Relaxed structures: Fd-3m MgAl2O4(100) on Pnma CsPbBr3(010)

2 cells of MgAl2O4(100) on 1 of CsPbBr3(010), with [010] along [001]; the film is strained by +4.6% and −1.5% in the plane and −1.5% along its normal. The learned potential PET-MAD placed the film on the substrate, for up to three pairs of terminations. DFT then relaxed up to 6 Å on each side of the interface, with the rest of the substrate held and the rest of the film rigid, and the same atoms of each slab alone.

The interface (36 Al, 24 Br, 8 Cs, 18 Mg, 72 O and 8 Pb atoms), relaxed in r2SCAN+rVV10:
166
Lattice="7.9385 0 0 0 8.429 0 0 0 56" pbc="T T F"
Br 0.334 0.029 7.353
Br 3.622 4.257 7.358
Cs 7.91 3.66 7.64
Cs 4.011 7.874 7.64
Br 5.485 1.664 9.96
Br 6.424 5.88 9.962
Pb 3.96 4.213 10.281
Pb 0.011 8.424 10.277
Br 1.503 2.573 10.75
Br 2.468 6.785 10.749
Cs 3.791 0.582 13.312
Br 4.482 4.184 13.312
Cs 0.179 4.796 13.312
Br 7.426 8.398 13.312
Br 1.507 2.561 15.843
Br 2.463 6.776 15.843
Pb 0 0 16.251
Pb 3.969 4.215 16.251
Br 5.476 1.653 16.659
Br 6.432 5.868 16.659
Br 0.513 0.031 19.19
Cs 7.76 3.633 19.19
Br 3.457 4.245 19.19
Cs 4.148 7.847 19.19
Br 5.476 1.653 21.721
Br 6.432 5.868 21.721
Pb 0 0 22.13
Pb 3.969 4.215 22.13
Br 1.507 2.561 22.538
Br 2.463 6.776 22.538
Cs 3.842 0.584 24.861
Cs 0.212 4.885 24.895
Br 4.604 4.204 25.041
Br 7.37 -0.001 25.131
Br 1.814 2.503 27.121
Br 2.269 6.859 27.452
Pb 0.006 0.206 28.307
Pb 3.722 4.255 28.255
Br 7.167 5.839 29.412
Br 7.461 2.678 29.74
O 5.707 0.159 29.941
O 3.915 2.647 29.938
O 2.389 4.921 29.992
Al 1.485 6.354 30.242
O 1.283 8.093 30.324
Al 5.251 1.715 30.382
Mg 2.537 3.309 31.119
Mg 6.355 7.443 31.267
Al 1.539 0.027 32.115
O 5.551 2.199 32.143
O 1.625 6.325 32.117
O 1.446 1.991 32.317
O 3.371 8.115 32.263
O 7.531 0.164 32.398
Al 7.478 2.13 32.391
O 7.275 3.962 32.41
O 5.371 6.12 32.399
Al 5.509 4.174 32.511
O 3.643 4.325 32.463
Al 3.459 6.303 32.486
Mg 4.43 0.957 33.282
Mg 0.508 5.205 33.287
O 1.432 0.135 34.161
O 7.58 1.914 34.242
Al 1.543 2.061 34.285
Al 3.49 4.163 34.349
O 5.376 4.342 34.325
O 3.586 6.128 34.298
Al 5.496 6.308 34.348
Al 7.495 8.395 34.283
O 3.428 2.212 34.405
O 1.615 4.028 34.407
O 7.391 6.439 34.396
O 5.578 8.244 34.401
Mg 6.509 3.117 35.331
Mg 2.479 7.381 35.306
O 1.622 2.22 36.219
O 3.417 4.035 36.217
O 5.591 6.435 36.219
O 7.387 8.249 36.217
Al 3.512 2.073 36.308
Al 1.527 4.181 36.307
Al 7.481 6.288 36.308
Al 5.496 8.395 36.307
O 3.606 0.113 36.397
O 5.402 1.927 36.398
O 7.575 4.327 36.397
O 1.433 6.141 36.398
Mg 0.534 1.02 37.301
Mg 4.503 5.234 37.301
O 5.405 0.118 38.203
O 3.602 1.924 38.203
O 1.436 4.332 38.203
O 7.571 6.138 38.203
Al 5.495 2.073 38.294
Al 7.481 4.18 38.292
Al 1.526 6.287 38.294
Al 3.511 8.394 38.292
O 7.39 2.224 38.383
O 5.587 4.031 38.382
O 3.421 6.439 38.383
O 1.617 8.246 38.382
Mg 2.518 3.127 39.285
Mg 6.487 7.342 39.285
O 5.591 2.22 40.189
O 7.387 4.035 40.187
O 1.622 6.435 40.189
O 3.417 8.249 40.187
Al 7.481 2.073 40.279
Al 5.496 4.181 40.277
Al 3.512 6.288 40.279
Al 1.527 8.395 40.277
O 7.575 0.113 40.368
O 1.433 1.927 40.368
O 3.606 4.327 40.368
O 5.402 6.141 40.368
Mg 4.503 1.02 41.271
Mg 0.534 5.234 41.271
O 1.436 0.118 42.174
O 7.571 1.924 42.174
O 5.405 4.332 42.174
O 3.602 6.138 42.174
Al 1.526 2.073 42.264
Al 3.511 4.18 42.263
Al 5.495 6.287 42.264
Al 7.481 8.394 42.263
O 3.421 2.224 42.353
O 1.617 4.031 42.353
O 7.39 6.439 42.353
O 5.587 8.246 42.353
Mg 6.529 3.168 43.245
Mg 2.559 7.382 43.245
O 3.42 4.038 44.147
O 7.389 8.253 44.147
Al 3.531 2.079 44.228
O 1.615 2.219 44.172
Al 7.501 6.294 44.228
O 5.584 6.434 44.172
O 5.479 1.877 44.255
Al 1.527 4.142 44.271
O 1.51 6.092 44.255
Al 5.497 8.357 44.271
O 3.624 0.134 44.382
O 7.594 4.348 44.382
Mg 0.427 1.103 45.255
Mg 4.396 5.318 45.255
O 3.72 2.012 46.056
Al 5.598 2.076 46.058
O 7.69 6.226 46.056
Al 1.629 6.29 46.058
O 5.447 0.147 46.293
O 5.484 3.982 46.265
O 1.477 4.362 46.293
O 1.515 8.196 46.265
Al 3.502 0.092 46.358
O 7.363 2.383 46.409
Al 7.471 4.307 46.358
O 3.394 6.598 46.409
Mg 2.716 2.941 47.477
Mg 6.685 7.155 47.477
Al 1.28 0.192 48
Al 5.25 4.406 48
O 2.804 0.927 48.083
O 6.774 5.141 48.083
O 3.811 3.934 48.638
O 7.78 8.148 48.638

The strained slab of Fd-3m MgAl2O4(100) alone (36 Al, 18 Mg and 72 O atoms), relaxed in r2SCAN+rVV10:
126
Lattice="7.9385 0 0 0 8.429 0 0 0 32" pbc="T T F"
O 1.726 4.671 6.653
O 5.229 7.855 6.659
O 3.222 1.836 6.758
Al 4.007 0.446 7.102
O 0.694 7.709 7.221
Al 1.349 6.136 7.261
Mg 2.433 3.232 7.677
Mg 6.629 7.511 7.806
O 3.345 8.196 8.719
Al 1.377 0.044 8.861
O 1.327 1.976 9.015
O 5.596 2.297 8.99
O 7.332 4.022 8.979
O 1.756 6.318 8.996
O 3.672 4.361 9.067
O 5.46 6.162 9.092
O 7.429 0.239 9.19
Al 7.391 2.179 9.2
Al 5.537 4.142 9.163
Al 3.589 6.286 9.156
Mg 4.486 1.032 9.954
Mg 0.516 5.184 10.031
O 1.446 0.134 10.826
O 7.605 1.96 11.029
Al 1.545 2.082 10.983
Al 3.514 4.175 11.013
O 5.395 4.369 10.997
O 3.64 6.177 10.964
Al 5.537 6.322 11.026
Al 7.473 8.427 11.023
O 3.422 2.223 11.089
O 1.643 4.039 11.107
O 7.416 6.46 11.107
O 5.562 8.267 11.118
Mg 2.498 7.383 11.997
Mg 6.482 3.151 12.053
O 1.632 2.233 12.918
O 3.427 4.047 12.916
O 5.601 6.447 12.918
O 7.396 8.262 12.916
Al 3.521 2.086 13.007
Al 1.537 4.193 13.006
Al 7.491 6.3 13.007
Al 5.506 8.408 13.006
O 3.616 0.125 13.097
O 5.412 1.939 13.097
O 7.585 4.34 13.097
O 1.443 6.154 13.097
Mg 0.544 1.033 14
Mg 4.513 5.247 14
O 5.415 0.13 14.902
O 3.612 1.937 14.903
O 1.446 4.345 14.902
O 7.581 6.151 14.903
Al 5.505 2.085 14.993
Al 7.491 4.192 14.992
Al 1.535 6.3 14.993
Al 3.521 8.407 14.992
O 7.4 2.237 15.082
O 5.596 4.044 15.081
O 3.431 6.451 15.082
O 1.627 8.258 15.081
Mg 2.528 3.14 15.985
Mg 6.497 7.354 15.985
O 5.601 2.233 16.889
O 7.396 4.047 16.887
O 1.632 6.447 16.889
O 3.427 8.262 16.887
Al 7.491 2.086 16.978
Al 5.506 4.193 16.977
Al 3.521 6.3 16.978
Al 1.537 8.408 16.977
O 7.585 0.125 17.067
O 1.443 1.939 17.068
O 3.616 4.34 17.067
O 5.412 6.154 17.068
Mg 4.513 1.033 17.971
Mg 0.544 5.247 17.971
O 1.446 0.13 18.873
O 7.581 1.937 18.873
O 5.415 4.345 18.873
O 3.612 6.151 18.873
Al 1.535 2.085 18.963
Al 3.521 4.192 18.962
Al 5.505 6.3 18.963
Al 7.491 8.407 18.962
O 3.431 2.237 19.053
O 1.627 4.044 19.052
O 7.4 6.451 19.053
O 5.596 8.258 19.052
Mg 6.538 3.18 19.944
Mg 2.569 7.395 19.944
O 3.43 4.051 20.847
O 7.399 8.265 20.847
Al 3.541 2.092 20.928
O 1.625 2.232 20.872
Al 7.51 6.306 20.928
O 5.594 6.446 20.872
O 5.489 1.89 20.955
Al 1.537 4.155 20.97
O 1.52 6.104 20.955
Al 5.506 8.369 20.97
O 3.634 0.146 21.082
O 7.604 4.361 21.082
Mg 0.437 1.116 21.954
Mg 4.406 5.33 21.954
O 3.73 2.024 22.756
Al 5.608 2.088 22.757
O 7.699 6.239 22.756
Al 1.639 6.303 22.757
O 5.457 0.16 22.992
O 5.494 3.994 22.965
O 1.487 4.374 22.992
O 1.524 8.209 22.965
Al 3.512 0.105 23.057
O 7.373 2.396 23.108
Al 7.481 4.319 23.057
O 3.404 6.61 23.108
Mg 2.725 2.954 24.177
Mg 6.694 7.168 24.177
Al 1.29 0.204 24.699
Al 5.26 4.419 24.699
O 2.814 0.94 24.782
O 6.784 5.154 24.782
O 3.82 3.946 25.338
O 7.79 8.161 25.338

The interface (36 Al, 24 Br, 8 Cs, 18 Mg, 72 O and 8 Pb atoms), relaxed in r2SCAN+rVV10:
166
Lattice="7.9385 0 0 0 8.429 0 0 0 53.76" pbc="T T F"
Br 1.505 2.503 6.637
Br 2.477 6.724 6.637
Pb 3.928 4.142 6.86
Pb 0.044 8.354 6.86
Br 5.606 1.722 7.418
Br 6.309 5.936 7.425
Br 0.515 0.004 9.686
Cs 7.768 3.653 9.736
Br 3.457 4.221 9.69
Cs 4.153 7.87 9.735
Br 5.476 1.653 12.282
Br 6.432 5.868 12.282
Pb 0 0 12.69
Pb 3.969 4.215 12.69
Br 1.507 2.561 13.099
Br 2.463 6.776 13.099
Cs 3.791 0.582 15.63
Br 4.482 4.184 15.63
Cs 0.179 4.796 15.63
Br 7.426 8.398 15.63
Br 1.507 2.561 18.161
Br 2.463 6.776 18.161
Pb 0 0 18.569
Pb 3.969 4.215 18.569
Br 5.476 1.653 18.977
Br 6.432 5.868 18.977
Br 0.513 0.031 21.508
Cs 7.76 3.633 21.508
Br 3.457 4.245 21.508
Cs 4.148 7.847 21.508
Br 6.189 6 23.828
Br 5.803 1.822 23.853
Br 1.884 2.095 24.244
Br 2.208 6.381 24.419
Pb 3.971 4.054 24.473
Pb 0.005 8.261 24.463
Cs 4.111 0.127 26.566
Cs 0.092 4.275 26.551
Br 7.218 7.741 27.566
Br 3.225 3.546 27.652
O 2.13 0.369 28.418
O 6.09 4.586 28.423
O 5.249 1.484 28.887
O 1.218 5.698 28.899
Al 5.305 3.196 28.965
Al 1.342 7.407 28.95
Mg 6.438 6.017 29.644
Mg 2.429 1.798 29.658
Al 5.557 1.018 30.623
Al 1.576 5.233 30.63
O 7.387 1.367 30.722
O 5.617 3.187 30.746
O 3.405 5.584 30.714
O 1.65 7.409 30.735
O 1.464 3.275 30.768
O 5.442 7.487 30.757
O 3.633 0.885 30.932
O 7.593 5.093 30.945
Al 7.483 3.166 30.995
Al 3.518 7.383 30.983
Mg 0.508 0.148 31.81
Mg 4.473 4.369 31.804
O 5.486 0.904 32.649
O 1.515 5.122 32.652
Al 3.604 1.112 32.789
Al 1.619 3.203 32.791
O 7.663 3.338 32.789
Al 7.57 5.324 32.795
Al 5.589 7.416 32.788
O 3.694 7.554 32.779
O 1.694 1.26 32.891
O 3.501 3.062 32.878
O 5.66 5.475 32.893
O 7.47 7.274 32.879
Mg 6.524 2.117 33.788
Mg 2.558 6.334 33.786
O 3.5 1.25 34.693
O 1.704 3.065 34.694
O 7.469 5.465 34.693
O 5.674 7.279 34.694
Al 1.61 1.104 34.782
Al 3.594 3.212 34.784
Al 5.579 5.319 34.782
Al 7.564 7.426 34.784
O 7.658 0.958 34.873
O 5.485 3.358 34.873
O 3.689 5.172 34.873
O 1.516 7.572 34.873
Mg 4.586 0.05 35.776
Mg 0.617 4.265 35.776
O 1.519 0.953 36.679
O 3.685 3.361 36.679
O 5.488 5.167 36.679
O 7.654 7.575 36.679
Al 7.564 1.105 36.768
Al 5.578 3.212 36.769
Al 3.594 5.319 36.768
Al 1.608 7.426 36.769
O 5.669 1.254 36.858
O 7.473 3.061 36.858
O 1.7 5.468 36.858
O 3.504 7.275 36.858
Mg 2.601 2.157 37.761
Mg 6.57 6.372 37.761
O 7.469 1.25 38.663
O 5.674 3.065 38.665
O 3.5 5.465 38.663
O 1.704 7.279 38.665
O 3.689 0.958 38.843
Al 5.579 1.104 38.753
Al 7.564 3.212 38.754
O 1.516 3.358 38.844
O 7.658 5.172 38.843
Al 1.61 5.319 38.753
Al 3.594 7.426 38.754
O 5.485 7.572 38.844
Mg 0.617 0.05 39.747
Mg 4.586 4.265 39.747
O 5.488 0.953 40.649
O 7.654 3.361 40.65
O 1.519 5.167 40.649
O 3.685 7.575 40.65
Al 3.594 1.105 40.739
Al 1.608 3.212 40.74
Al 7.564 5.319 40.739
Al 5.578 7.426 40.74
O 1.7 1.254 40.828
O 3.504 3.061 40.829
O 5.669 5.468 40.828
O 7.473 7.275 40.829
Mg 6.611 2.117 41.72
Mg 2.642 6.332 41.72
O 3.503 1.247 42.623
O 1.698 3.066 42.648
O 7.472 5.461 42.623
O 5.667 7.28 42.648
Al 1.61 1.143 42.746
Al 3.614 3.206 42.704
O 5.562 3.408 42.731
Al 5.579 5.357 42.746
Al 7.583 7.42 42.704
O 1.593 7.622 42.731
O 7.676 0.937 42.858
O 3.707 5.151 42.858
Mg 0.51 4.181 43.731
Mg 4.479 8.396 43.731
Al 5.681 3.209 44.533
O 3.803 3.273 44.532
Al 1.712 7.423 44.533
O 7.772 7.488 44.532
O 5.567 1.303 44.741
O 1.597 5.518 44.741
O 1.56 0.923 44.769
Al 7.554 0.978 44.833
O 5.529 5.138 44.769
Al 3.585 5.192 44.833
O 7.446 2.902 44.885
O 3.477 7.116 44.885
Mg 2.798 2.344 45.953
Mg 6.768 6.558 45.953
Al 5.332 0.878 46.476
Al 1.363 5.093 46.476
O 6.856 0.143 46.558
O 2.887 4.358 46.558
O 3.893 1.351 47.114
O 7.863 5.566 47.114
